Relaxed structures: amorphous B43Al29Si28 oxynitride with 40% N

A learned potential made each cell by melting and quenching, and DFT then relaxed it at 0 K.

A cell of the glass, with its volume free (Al13B19N24O36Si12), relaxed in r2SCAN+rVV10:
104
Lattice="10.5945 0 0 0 10.5945 0 0 0 10.5945" pbc="T T T"
O 1.496 5.372 0.021
O 7.439 2.304 0.132
Si 3.037 5.888 0.299
O 3.067 7.605 0.321
Si 8.952 2.73 0.635
N 6.387 4.98 0.728
O 9.724 1.266 0.816
O 5.089 9.914 0.843
O 9.621 5.738 0.893
Al 9.148 7.538 1.24
O 5.686 7.27 1.262
B 6.555 6.266 1.413
Al 4.399 8.343 1.427
N 9.771 9.239 1.725
Al 6.488 3.584 1.946
O 3.225 5.504 1.885
N 5.468 1.926 2.121
Al 9.212 0.236 2.206
O 3.072 3.15 2.249
N 8.495 3.361 2.178
B 6.364 0.94 2.254
N 7.773 6.599 2.343
O 0.385 7.429 2.285
Al 8.984 5.142 2.539
N 7.448 0.264 2.627
B 0.248 8.844 2.589
O 3.041 0.575 2.712
B 3.203 4.431 2.749
O 3.512 8.656 2.837
Si 3.914 1.911 2.931
B 0.775 6.499 3.235
O 5.76 4.408 3.269
N 0.014 5.309 3.433
O 9.95 1.195 3.525
N 0.965 9.57 3.636
Si 2.672 9.789 3.579
Al 8.891 2.567 3.865
B 4.89 5.191 3.973
O 1.776 6.86 4.052
N 3.511 4.654 4.161
Al 7.114 6.5 4.153
O 8.051 4.901 4.324
Si 7.428 0.226 4.422
O 4.094 2.125 4.542
N 5.323 6.436 4.457
O 5.909 10.296 4.621
O 7.612 1.816 4.783
B 0.056 4.887 4.775
Al 10.44 10.571 4.809
N 8.716 9.842 5.018
O 3.273 10.02 5.092
N 9.811 3.634 5.184
O 1.744 3.008 5.306
Si 3.346 3.373 5.306
B 1.867 6.41 5.332
B 8.587 4.457 5.494
O 7.695 7.052 5.738
Si 4.766 9.92 5.724
N 0.685 5.622 5.852
Si 4.672 6.922 5.946
N 2.953 6.823 6.125
Si 0.401 2.747 6.159
O 5.108 8.445 6.235
N 0.193 1.063 6.379
B 8.576 9.405 6.398
O 8.222 4.9 6.706
O 3.824 3.621 6.824
B 7.789 6.253 6.807
N 5.051 0.37 7.052
O 5.243 5.979 7.137
O 9.604 8.763 7.093
N 7.527 10.007 7.215
B 6.433 0.393 7.36
Si 0.548 5.301 7.547
B 2.619 6.998 7.508
B 0.95 0.993 7.604
N 0.397 3.573 7.714
O 2.254 0.932 7.76
Al 4.601 4.647 8.05
O 1.922 5.952 8.117
O 7.773 6.72 8.11
O 2.933 8.096 8.179
Al 3.836 0.697 8.312
N 7.116 1.285 8.325
B 7.98 0.138 8.379
N 10.062 5.931 8.785
Al 9.82 8.766 8.822
O 0.234 1.493 8.885
B 10.589 2.889 8.911
B 8.803 6.634 8.958
N 5.852 3.768 9.114
O 8.889 10.298 9.304
Si 6.385 2.266 9.457
Al 2.379 8.736 9.666
N 0.712 9.353 9.657
O 3.489 10.176 9.711
O 4.972 1.253 9.816
N 4.173 5.257 9.841
O 8.849 7.648 9.967
Al 10.403 0.214 10.143
N 10.037 3.511 10.116
B 5.482 4.728 10.199
Si 10.537 5.176 10.291
B 4.581 0.022 10.457

A cell of the glass, with its volume free (Al13B19N24O36Si12), relaxed in r2SCAN+rVV10:
104
Lattice="10.5302 0 0 0 10.5302 0 0 0 10.5302" pbc="T T T"
O 2.773 9.718 0.113
O 0.621 7.848 0.473
O 9.313 6.011 0.553
O 9.097 0.638 0.719
N 6.204 4.992 0.675
O 4.363 0.757 0.774
O 6.684 9.525 0.79
B 10.366 0.248 0.862
O 4.662 3.043 0.939
B 3.717 10.13 1.012
B 5.154 1.77 1.254
Si 1.605 3.421 1.292
O 1.788 1.83 1.439
B 5.288 4.178 1.408
O 5.299 7.154 1.422
Al 7.588 0.304 1.487
B 6.317 6.237 1.482
Si 10.107 7.123 1.461
O 0.047 3.814 1.715
N 6.408 1.666 1.94
O 3.933 9.323 2.106
N 0.455 10.496 2.182
O 7.362 6.413 2.289
N 9.054 8.138 2.316
Si 4.235 7.781 2.443
B 1.419 0.943 2.508
O 4.909 4.666 2.647
N 2.979 6.66 2.625
N 0.468 6.362 2.737
N 2.203 4.1 2.871
B 7.892 7.546 2.898
Si 0.428 4.717 3.035
O 8.359 0.101 3.239
B 6.628 2.208 3.248
Al 9.815 9.535 3.228
Si 3.515 5.151 3.334
B 1.688 7.021 3.273
N 1.966 1.258 3.813
N 7.933 2.466 3.842
B 8.644 1.252 3.937
O 4.799 7.773 4.03
O 5.549 2.249 4.13
N 7.346 7.981 4.172
Al 1.648 3.002 4.344
N 0.098 3.974 4.497
N 1.763 7.738 4.49
B 6.025 8.229 4.573
O 9.706 1.316 4.878
N 3.689 5.341 5.023
N 10.077 9.036 5.039
Al 9.12 3.158 5.053
Si 2.577 0.787 5.288
B 0.659 8.12 5.339
Al 3.351 7.169 5.356
O 4.154 0.68 5.557
Si 5.513 1.584 5.615
Al 8.541 8.061 5.582
O 5.746 9.022 5.644
O 2.326 2.447 5.931
Al 10.373 0.13 6.148
B 6.701 9.814 6.194
N 6.729 0.676 6.306
Al 4.789 4.624 6.281
N 1.729 10.253 6.285
O 5.369 2.937 6.537
O 6.375 5.392 6.452
N 8.951 6.499 6.464
O 0.628 7.518 6.608
O 8.644 3.786 6.737
O 7.845 9.209 6.769
N 3.486 7.853 7.038
Si 7.87 5.327 7.051
B 10.159 6.758 7.224
Si 2.624 9.274 7.393
N 9.556 1.063 7.54
Si 2.39 2.906 7.541
Al 7.924 0.31 7.763
Al 9.753 2.813 7.915
N 0.924 3.561 7.936
N 3.739 3.924 7.877
B 5.041 2.954 8.096
O 3.808 10.1 8.18
B 3.778 0.896 8.406
O 2.549 1.522 8.376
O 4.894 1.622 8.496
N 10.412 6.416 8.602
Al 4.392 7.541 8.686
O 1.554 9.046 8.749
O 6.081 3.531 8.839
N 7.799 5.475 8.8
O 5.003 5.848 9.03
O 7.128 10.339 9.17
B 0.818 3.898 9.311
Al 3.297 5.046 9.328
O 2.834 6.747 9.445
Al 1.195 7.384 9.439
O 5.612 8.48 9.433
O 9.877 3.902 9.549
Si 6.33 4.973 9.498
Si 9.317 5.532 9.559
B 6.465 9.433 9.959
B 1.634 9.891 9.95
O 0.562 0.094 10.211
N 1.889 4.13 10.272

A cell of the glass, with its volume free (Al12B18N24O35Si13), relaxed in r2SCAN+rVV10:
102
Lattice="10.6995 0 0 0 10.6995 0 0 0 10.6995" pbc="T T T"
B 7.494 4.224 0.055
N 4.387 8.23 0.096
Si 5.703 9.321 0.135
Si 3.244 0.764 0.287
B 2.717 5.077 0.258
N 1.391 5.028 0.354
N 3.957 5.457 0.362
B 5.397 5.339 0.57
O 0.376 7.722 0.596
O 5.144 0.139 0.764
O 2.641 10.106 0.895
O 7.575 3.638 1.325
Si 4.096 7.034 1.304
O 7.364 0.648 1.445
N 6.746 8.835 1.386
O 3.255 1.86 1.522
O 8.372 6.682 1.539
B 6.02 0.841 1.626
N 0.299 2.136 1.619
N 5.652 6.285 1.632
O 9.332 9.372 1.589
Al 0.886 3.878 1.8
O 9.914 4.541 1.901
Si 10.623 8.459 1.959
Si 6.918 7.299 2.068
Si 7.878 9.927 2.073
N 2.917 7.458 2.399
Al 2.637 9.35 2.466
Si 8.555 3.64 2.604
Si 9.314 5.923 2.611
O 5.518 1.535 2.673
B 10.289 1.708 2.799
O 10.561 6.953 2.932
N 0.868 9.39 2.949
Si 3.889 1.342 2.954
N 8.957 2.142 3.235
N 1.779 4.532 3.312
Al 1.78 6.422 3.441
O 3.565 10.536 3.378
N 8.426 4.987 3.708
N 7.019 7.514 3.743
N 7.875 9.999 3.787
N 0.185 0.918 3.951
O 3.435 2.394 4.089
B 0.34 10.167 4.051
B 7.733 8.639 4.297
Si 2.376 3.523 4.518
Al 8.27 0.965 4.604
Al 7.196 5.921 4.679
B 0.048 1.791 5.08
O 1.817 6.846 5.093
N 5.984 4.79 5.306
O 8.542 8.157 5.326
N 10.645 9.581 5.31
O 1.069 2.709 5.361
O 6.751 1.577 5.483
Al 4.383 5.397 5.71
B 9.757 8.584 5.719
O 9.585 1.866 5.849
N 4.091 7.107 5.949
B 2.714 7.51 5.896
N 2.996 4.177 6.032
Al 6.414 3.308 6.222
B 6.63 0.632 6.54
O 2.339 8.55 6.685
B 9.273 2.989 6.825
O 6.089 8.317 6.756
O 7.652 10.495 6.751
O 10.178 7.943 6.935
Al 0.798 9.203 6.894
O 7.968 3.258 7.013
Al 1.262 3.596 6.992
B 4.888 7.774 6.966
B 3.629 3.312 7.179
O 5.555 0.615 7.4
N 5.005 3.1 7.445
O 8.607 6.128 7.356
N 10.271 3.735 7.469
B 9.012 7.381 7.671
Al 7.062 9.204 7.918
N 2.531 2.838 7.999
O 0.719 10.351 8.177
O 4.403 7.732 8.263
O 8.401 8.265 8.449
Si 5.328 1.792 8.535
Al 9.319 4.969 8.482
B 1.727 10.553 9.015
B 2.736 1.959 9.068
O 2.835 9.74 9.089
O 10.447 6.133 9.2
O 6.754 1.898 9.368
Si 3.394 8.234 9.376
O 6.295 9.688 9.416
N 4.015 1.552 9.584
B 8.012 1.57 9.585
O 2.161 7.181 9.561
N 9.238 1.28 9.812
N 1.745 1.129 9.867
O 8.479 4.328 9.879
Si 0.829 6.55 10.254
O 6.198 4.646 10.459
Al 0.054 1.515 10.64

A cell of the glass, with its volume free (Al12B18N22O34Si11), relaxed in r2SCAN+rVV10:
97
Lattice="10.5773 0 0 0 10.5773 0 0 0 10.5773" pbc="T T T"
N 7.229 6.505 0.134
O 0.324 8.677 0.121
O 3.887 6.067 0.387
O 5.036 8.398 0.404
N 4.32 2.119 0.619
N 2.886 9.556 0.729
O 10.396 4.94 0.932
O 0.545 0.83 0.957
O 1.938 2.813 0.997
B 5.715 2.169 1.093
B 3.297 2.94 1.145
O 7.841 9.162 1.085
Al 1.032 9.775 1.34
B 3.12 5.299 1.35
B 7.137 6.003 1.456
Si 4.756 7.145 1.457
O 3.669 4.154 1.743
N 2.008 6.023 1.884
B 0.709 5.459 2.041
O 7.972 5.106 2.143
Si 9.401 4.405 2.316
N 6.028 6.486 2.287
Si 3.451 9.537 2.347
O 6.112 1.909 2.367
Al 0.812 1.995 2.39
N 9.634 2.766 2.381
Si 8.467 9.327 2.532
N 3.675 7.807 2.599
O 10.134 9.184 2.567
B 2.407 7.135 2.835
O 8.158 0.277 3.024
N 4.371 0.218 3.08
N 1.981 10.059 3.095
N 0.011 5.264 3.241
B 5.476 1.128 3.31
O 2.272 2.162 3.416
Si 9.002 1.601 3.458
O 7.843 8.278 3.602
O 10.497 0.959 3.814
O 1.551 7.462 3.816
Si 2.893 0.768 3.875
Al 6.505 7.228 3.868
Al 0.425 9.793 4.026
O 5.752 1.383 4.637
N 8.097 2.351 4.666
Al 0.965 6.055 4.693
B 6.756 2.115 5.175
N 5.677 7.198 5.442
O 2.911 0.59 5.478
N 7.985 5.212 5.511
O 2.351 5.506 5.611
B 9.169 5.817 5.705
O 3.962 9.022 5.665
O 0.185 9.449 5.669
Si 8.179 3.507 5.941
B 5.226 8.503 5.897
N 10.319 6.353 6.026
O 6.654 2.915 6.324
B 3.498 10.186 6.254
Al 6.863 6.364 6.54
O 6.079 9.354 6.559
O 9.46 3.405 6.87
O 1.763 3.385 6.999
Si 2.381 4.842 7.064
Si 10.224 9.891 7.103
O 7.932 7.546 7.273
N 8.54 10.19 7.347
Al 0.303 2.647 7.628
Si 7.321 9.054 7.567
O 3.507 10.368 7.585
N 10.437 0.869 7.83
Al 10.535 6.683 7.812
B 5.171 5.048 7.996
N 3.834 5.079 8.036
N 6.456 5.307 8.017
B 8.981 0.778 8.114
N 0.098 8.516 8.15
O 1.603 5.971 8.198
B 3.455 0.812 8.5
O 4.668 1.479 8.716
O 8.222 1.516 8.969
O 9.575 5.71 9
O 6.739 9.07 9.048
Al 3.114 6.396 9.139
O 2.372 1.062 9.223
O 3.275 8.083 9.323
N 0.457 3.226 9.366
Al 7.7 5.396 9.387
B 0.24 8.694 9.451
B 7.719 2.49 9.8
B 5.06 1.93 9.918
Si 9.934 4.281 9.901
N 8.325 3.782 10.016
Al 1.233 1.847 10.215
N 6.406 2.246 10.41
B 3.626 8.786 10.419
Al 6.885 8.302 10.537

A cell of the glass, with its volume free (Al13B19N24O36Si12), relaxed in r2SCAN+rVV10:
104
Lattice="10.5192 0 0 0 10.5192 0 0 0 10.5192" pbc="T T T"
O 2.427 1.043 0.001
O 8.636 2.411 0.049
N 8.73 4.782 0.347
B 2.744 4.561 0.448
N 2.564 5.992 0.561
Al 7.793 1.115 0.672
N 7.81 7.326 0.822
Al 3.804 7.244 0.929
B 9.112 7.935 0.907
O 3.791 3.926 1.131
Al 6.236 8.064 1.092
Al 5.489 3.3 1.235
N 2.929 8.902 1.153
O 0.5 2.034 1.353
O 6.243 1.554 1.487
O 6.271 9.712 1.645
B 1.634 6.136 1.69
B 5.673 0.354 1.934
O 0.93 7.274 1.855
O 6.404 4.734 2.002
N 9.584 8.747 2.047
Al 8.225 4.635 2.114
O 5.164 7 2.069
O 8.689 0.65 2.237
Si 3.102 9.926 2.43
N 1.638 5.061 2.605
B 0.342 8.237 2.576
O 1.867 0.355 2.757
N 4.511 0.391 2.821
O 8.524 3.03 2.803
B 8.848 9.816 2.769
Si 1.005 1.684 2.853
Al 3.308 4.041 2.935
O 4.709 2.84 3.037
B 9.054 1.852 3.066
Si 5.727 5.711 3.284
O 8.893 5.868 3.308
N 1.856 2.937 3.609
B 1.128 4.258 3.568
O 4.213 5.329 3.638
B 4.634 1.685 3.722
Al 8.424 7.557 3.855
N 0.838 8.618 3.853
O 3.287 9.053 3.923
N 10.186 1.558 3.965
O 6.643 7.164 3.959
N 8.278 9.412 3.963
O 6.678 4.831 4.383
B 2.129 8.412 4.475
O 0.289 4.372 4.71
Al 4.623 10.099 4.66
B 7.271 10.079 4.784
B 5.83 7.881 4.908
Al 9.41 5.417 4.991
N 4.794 1.331 5.086
N 6.113 9.27 5.139
N 7.493 0.926 5.232
Al 0.875 2.69 5.268
O 4.79 7.251 5.422
N 9.502 7.234 5.537
Si 0.309 8.421 5.512
Al 9.33 0.866 5.592
B 7.04 4.36 5.599
N 1.983 7.914 5.789
Si 6.182 1.768 6.058
O 6.26 3.379 6.141
O 2.339 2.572 6.183
N 10.255 9.901 6.155
N 8.265 4.787 6.269
O 10.158 2.216 6.535
Al 3.413 6.878 6.468
O 3.095 5.182 6.595
Si 2.694 3.767 7.202
Al 8.946 7.203 7.315
B 9.611 9.667 7.395
O 8.445 10.45 7.596
N 6.171 1.448 7.772
O 1.126 4.006 7.805
B 8.417 4.78 7.756
Si 10.41 2.952 8.016
O 3.975 7.478 7.982
O 3.896 3.194 8.192
N 9.91 8.491 8.161
O 5.986 9.286 8.231
Si 6.999 0.057 8.416
N 8.162 6.054 8.436
N 8.978 3.696 8.536
Si 4.633 8.611 8.849
Si 5.19 2.439 8.862
O 0.404 1.894 9.147
N 3.379 9.691 9.356
B 10.516 8.31 9.461
B 3.492 0.506 9.799
O 4.626 1.218 9.796
O 7.45 0.01 9.949
O 1.066 9.062 9.928
O 5.904 3.346 10
B 8.751 3.63 10.023
Si 8.559 6.285 10.114
N 9.882 7.385 10.335
O 5.077 7.839 10.266
B 2.347 9.201 10.322
O 1.832 3.724 10.379
Si 1.296 2.195 10.462

A cell of the glass, with its volume free (Al12B18N24O35Si13), relaxed in r2SCAN+rVV10:
102
Lattice="10.6876 0 0 0 10.6876 0 0 0 10.6876" pbc="T T T"
Si 4.376 2.79 0.124
O 6.326 8.757 0.087
N 9.206 10.54 0.227
O 2.464 8.261 0.437
Al 0.112 9.745 0.365
O 3.045 1.829 0.49
N 7.448 1.755 0.775
O 9.96 4.58 0.766
O 7.197 4.449 1.032
Si 1.629 2.466 1.051
O 4.384 9.952 1.361
Si 8.252 0.424 1.519
O 5.111 3.009 1.561
Si 5.825 9.271 1.607
Si 6.763 3.015 1.678
O 3.549 5.908 1.756
Al 5.302 6.082 1.827
Al 1.651 8.047 2.071
O 0.628 9.499 2.055
N 1.72 3.845 2.165
N 7.099 10.095 2.232
N 0.813 1.693 2.348
O 1.079 6.356 2.296
Al 10.34 5.221 2.442
O 5.623 7.847 2.547
Si 2.395 5.316 2.67
O 9.147 0.555 2.896
B 0.746 2.995 2.906
Al 0.148 0.159 3.199
O 9.214 6.306 3.163
N 7.308 2.929 3.25
O 5.799 5.256 3.264
O 10.473 3.77 3.626
N 2.62 8.319 3.635
B 5.818 8.003 4.029
Al 7.832 10.095 3.969
Si 6.755 4.312 4.133
B 2.211 9.49 4.144
N 2.707 5.607 4.331
B 8.734 6.255 4.446
N 1.575 10.592 4.444
B 6.953 2.115 4.463
O 6.785 8.726 4.524
O 9.456 9.367 4.493
Si 3.266 7.16 4.744
O 7.209 0.851 4.792
O 7.892 5.246 4.8
O 4.863 7.379 4.8
O 0.81 1.983 5.225
B 1.814 1.079 5.254
N 6.32 3.158 5.311
B 9.815 8.401 5.374
Al 10.619 3.425 5.492
B 2.231 4.738 5.455
N 9.2 7.084 5.554
O 0.939 4.791 5.844
O 3.012 1.277 5.876
O 3.144 3.91 6.012
O 2.685 7.638 6.202
O 0.216 8.66 6.23
B 6.087 3.066 6.689
O 9.507 3.133 6.772
Si 3.304 2.536 6.896
B 9.194 6.535 6.906
O 8.466 5.455 7.34
N 4.914 2.589 7.374
B 0.327 8.062 7.423
B 2.747 7.631 7.545
O 0.887 0.13 7.821
Si 8.531 3.894 7.771
N 6.973 3.267 7.876
N 10.03 7.166 7.93
O 2.321 2.447 8.146
B 4.972 7.412 8.164
N 3.751 6.888 8.253
N 1.598 8.354 8.311
N 6.157 7.948 8.421
B 5.781 2.637 8.511
B 1.409 9.924 8.656
Al 1.259 1.466 9.046
O 8.706 9.153 8.974
Al 5.893 9.704 9.15
O 4.204 9.947 9.235
N 7.188 0.272 9.428
O 9.189 3.927 9.412
Si 9.339 7.708 9.425
N 5.597 2.132 9.824
B 8.405 10.263 9.76
Al 3.708 5.766 10.013
O 1.945 6.016 9.955
Si 6.514 7.256 10.014
Si 1.461 7.516 9.971
N 1.56 10.468 10.033
O 3.752 4.056 10.097
N 8.121 6.721 10.085
B 6.785 1.384 10.244
N 0.582 2.687 10.347
B 10.271 3.646 10.378
N 10.633 7.97 10.496
Al 8.375 5.052 10.674
N 5.353 6.296 10.682
Al 3.274 9.947 10.684
